Relaxed structures: I4/mmm Ba2ZnN2(001) on R-3m LiRhO2(10-14)

2 cells of Ba2ZnN2(001) on 2 of LiRhO2(10-14), with [110] along [20-2-1]; the film is strained by +3.5% and −0.6% in the plane and −0.5% along its normal. The learned potential PET-MAD placed the film on the substrate, for up to three pairs of terminations. DFT then relaxed up to 6 Å on each side of the interface, with the rest of the substrate held and the rest of the film rigid, and the same atoms of each slab alone.

The interface (16 Ba, 18 Li, 16 N, 36 O, 18 Rh and 8 Zn atoms), relaxed in r2SCAN+rVV10:
112
Lattice="0 5.8283 0 -6.0686 0 0 0 0 56" pbc="T T F"
Rh -3.039 1.934 7.009
Rh -0.005 1.934 7.009
O -4.555 0.586 7.054
O -1.521 0.586 7.054
O -4.556 3.357 7.07
O -1.521 3.357 7.07
Li -3.038 4.983 7.054
Li -0.004 4.983 7.054
O -3.035 2.118 8.986
O 0 2.118 8.986
Li -4.563 0.556 9.052
Li -1.529 0.556 9.052
Rh -4.552 3.495 9.11
Rh -1.518 3.495 9.11
O -3.034 4.878 9.173
O 0 4.878 9.173
O -4.55 0.66 11.245
O -1.516 0.66 11.245
O -4.55 3.695 11.197
O -1.516 3.695 11.197
Rh -3.034 5.09 11.211
Rh 0 5.09 11.211
Li -3.048 2.197 11.276
Li -0.013 2.197 11.276
Rh -4.551 0.844 13.301
Rh -1.517 0.844 13.301
O -3.034 2.237 13.349
O 0 2.237 13.349
Li -4.551 3.758 13.301
Li -1.517 3.758 13.301
O -3.034 5.278 13.254
O 0 5.278 13.254
O -4.551 1.03 15.354
O -1.517 1.03 15.354
Rh -3.034 2.424 15.401
Rh 0 2.424 15.401
O -4.551 3.817 15.449
O -1.517 3.817 15.449
Li -3.034 5.338 15.401
Li 0 5.338 15.401
Li -4.551 1.089 17.501
Li -1.517 1.089 17.501
O -3.034 2.61 17.454
O 0 2.61 17.454
Rh -4.551 4.003 17.501
Rh -1.517 4.003 17.501
O -3.034 5.397 17.549
O 0 5.397 17.549
Li -6.067 2.644 19.586
Li -3.038 2.634 19.581
O -4.552 4.192 19.554
O -1.517 4.193 19.552
Rh -3.035 5.588 19.594
Rh 0 5.586 19.599
O -4.548 1.16 19.674
O -1.52 1.158 19.661
O -3.036 5.765 21.608
O -0.009 5.754 21.621
Rh -1.51 1.327 21.729
Li -4.484 4.107 21.689
Li -1.543 4.116 21.728
Rh -4.568 1.32 21.756
O -3.038 2.703 21.856
O -0.004 2.694 21.872
Li -2.922 5.587 23.426
Li -5.945 5.483 23.453
O -4.654 1.392 23.814
O -1.456 1.408 23.756
O -4.462 4.2 23.771
O -1.625 4.22 23.871
Rh -3.044 2.678 23.995
Rh -0.011 2.987 23.984
Ba -0.491 1.017 26.033
N -2.897 1.978 26.048
N -5.917 3.635 26.071
Ba -3.529 4.607 26.075
Zn -3.666 1.713 27.674
Zn -0.636 3.924 27.68
N -3.979 1.315 29.429
N -0.948 4.295 29.442
Ba -0.743 1.307 29.659
Ba -3.777 4.311 29.667
Ba -3.806 1.35 32.055
Ba -0.772 4.264 32.055
N -0.773 1.347 32.227
N -3.807 4.261 32.227
Zn -0.772 1.349 34.053
Zn -3.807 4.263 34.053
N -0.772 1.349 35.878
N -3.806 4.263 35.878
Ba -3.806 1.351 36.049
Ba -0.771 4.265 36.049
Ba -0.772 1.35 38.477
Ba -3.806 4.264 38.477
N -3.807 1.347 38.65
N -0.773 4.261 38.65
Zn -3.807 1.349 40.474
Zn -0.772 4.263 40.474
N -3.806 1.349 42.3
N -0.772 4.263 42.3
Ba -0.771 1.351 42.471
Ba -3.806 4.265 42.471
Ba -3.807 1.349 44.881
Ba -0.773 4.263 44.881
N -0.776 1.35 45.015
N -3.81 4.264 45.015
Zn -0.763 1.347 46.833
Zn -3.798 4.261 46.833
N -0.748 1.343 48.639
N -3.782 4.257 48.639
Ba -3.786 1.351 48.999
Ba -0.752 4.265 48.999

The strained slab of I4/mmm Ba2ZnN2(001) alone (16 Ba, 16 N and 8 Zn atoms), relaxed in r2SCAN+rVV10:
40
Lattice="0 5.8283 0 -6.0686 0 0 0 0 38.4" pbc="T T F"
Ba -0.553 1.318 7.55
Ba -3.587 4.232 7.549
N -3.103 1.192 7.875
N -0.069 4.106 7.875
Zn -3.637 1.308 9.604
Zn -0.602 4.222 9.605
N -3.981 1.369 11.386
N -0.947 4.283 11.386
Ba -0.726 1.341 11.55
Ba -3.76 4.255 11.55
Ba -3.791 1.345 13.97
Ba -0.757 4.259 13.97
N -0.758 1.342 14.142
N -3.792 4.256 14.142
Zn -0.757 1.344 15.967
Zn -3.791 4.258 15.967
N -0.757 1.344 17.792
N -3.791 4.258 17.792
Ba -3.791 1.346 17.964
Ba -0.756 4.26 17.964
Ba -0.757 1.345 20.392
Ba -3.791 4.259 20.392
N -3.792 1.342 20.564
N -0.758 4.256 20.564
Zn -3.791 1.344 22.389
Zn -0.757 4.258 22.389
N -3.791 1.344 24.214
N -0.757 4.258 24.214
Ba -0.756 1.346 24.386
Ba -3.791 4.26 24.386
Ba -3.792 1.344 26.796
Ba -0.758 4.258 26.796
N -0.761 1.346 26.93
N -3.795 4.26 26.93
Zn -0.748 1.343 28.748
Zn -3.783 4.257 28.748
N -0.733 1.338 30.554
N -3.767 4.252 30.554
Ba -3.771 1.346 30.914
Ba -0.737 4.26 30.914
